Relaxed crystal structures

Li4BN5 (P4/mmm), relaxed in PBE:
{"group": "P4/mmm", "cell": {"a": 3.782, "c": 8.834}, "sites": [["Li", "4i", 0, 0.5, 0.2203], ["B", "1a", 0, 0, 0], ["N", "2g", 0, 0, 0.1528], ["N", "1d", 0.5, 0.5, 0.5], ["N", "2h", 0.5, 0.5, 0.3662]]}

LiN3 (C2/m), relaxed in PBE:
{"group": "C2/m", "cell": {"a": 5.697, "b": 3.362, "c": 5.014, "beta": 108.16}, "sites": [["Li", "2a", 0, 0, 0], ["N", "2d", 0, 0.5, 0.5], ["N", "4i", 0.1031, 0.5, 0.744]]}

LiB3N6 (P31m), relaxed in PBE:
{"group": "P31m", "cell": {"a": 4.364, "c": 8.021}, "sites": [["B", "1a", 0, 0, 0.153], ["B", "2b", "1/3", "2/3", 0.0943], ["N", "3c", 0.3335, 0, 0.0937], ["N", "1a", 0, 0, 0.3553], ["N", "1a", 0, 0, 0.5009], ["N", "1a", 0, 0, 0.6467], ["Li", "1a", 0, 0, 0.881]]}
